Relaxed crystal structures

Ca3Cr2O7 (Cmc21), relaxed in r2SCAN:
{"group": "Cmc2_1", "cell": {"a": 19.047, "b": 5.343, "c": 5.3}, "sites": [["Ca", "4a", 0, 0.2448, 0], ["Ca", "8b", 0.1847, 0.2389, 0.0485], ["Cr", "8b", 0.0985, 0.2521, 0.528], ["O", "4a", 0, 0.3062, 0.5338], ["O", "8b", 0.0862, 0.0347, 0.2524], ["O", "8b", 0.1079, 0.4652, 0.8028], ["O", "8b", 0.1964, 0.2027, 0.5172]]}

Mg3Ru2O7 (Cmc21), relaxed in r2SCAN:
{"group": "Cmc2_1", "cell": {"a": 17.92, "b": 5.199, "c": 5.298}, "sites": [["Mg", "4a", 0, 0.2591, 0], ["Mg", "8b", 0.1963, 0.2226, 0.1008], ["Ru", "8b", 0.104, 0.2526, 0.5403], ["O", "4a", 0, 0.3744, 0.6292], ["O", "8b", 0.0783, 0.0795, 0.2112], ["O", "8b", 0.1329, 0.4271, 0.8603], ["O", "8b", 0.2074, 0.1357, 0.4717]]}

Ca3Ni2O7 (Cmc21), relaxed in r2SCAN:
{"group": "Cmc2_1", "cell": {"a": 19.236, "b": 5.181, "c": 5.205}, "sites": [["Ca", "4a", 0, 0.2427, 0], ["Ca", "8b", 0.1862, 0.2468, 0.0824], ["Ni", "8b", 0.0972, 0.2489, 0.5451], ["O", "4a", 0, 0.3209, 0.5523], ["O", "8b", 0.0836, 0.0437, 0.251], ["O", "8b", 0.1107, 0.4594, 0.8339], ["O", "8b", 0.1946, 0.2091, 0.5451]]}

Ca3Fe2O7 (Cmc21), relaxed in r2SCAN:
{"group": "Cmc2_1", "cell": {"a": 19.159, "b": 5.337, "c": 5.295}, "sites": [["Ca", "4a", 0, 0.2463, 0], ["Ca", "8b", 0.1849, 0.2382, 0.0435], ["Fe", "8b", 0.0988, 0.2517, 0.5253], ["O", "4a", 0, 0.3064, 0.532], ["O", "8b", 0.0865, 0.0243, 0.2504], ["O", "8b", 0.1078, 0.4755, 0.7991], ["O", "8b", 0.1971, 0.2035, 0.5183]]}

Ca3Mn2O7 (Cmc21), relaxed in r2SCAN:
{"group": "Cmc2_1", "cell": {"a": 19.323, "b": 5.234, "c": 5.228}, "sites": [["Ca", "4a", 0, 0.2474, 0], ["Ca", "8b", 0.1865, 0.2436, 0.0521], ["Mn", "8b", 0.098, 0.251, 0.5292], ["O", "4a", 0, 0.3039, 0.5366], ["O", "8b", 0.0872, 0.0371, 0.2415], ["O", "8b", 0.1071, 0.4636, 0.8149], ["O", "8b", 0.1955, 0.211, 0.5244]]}
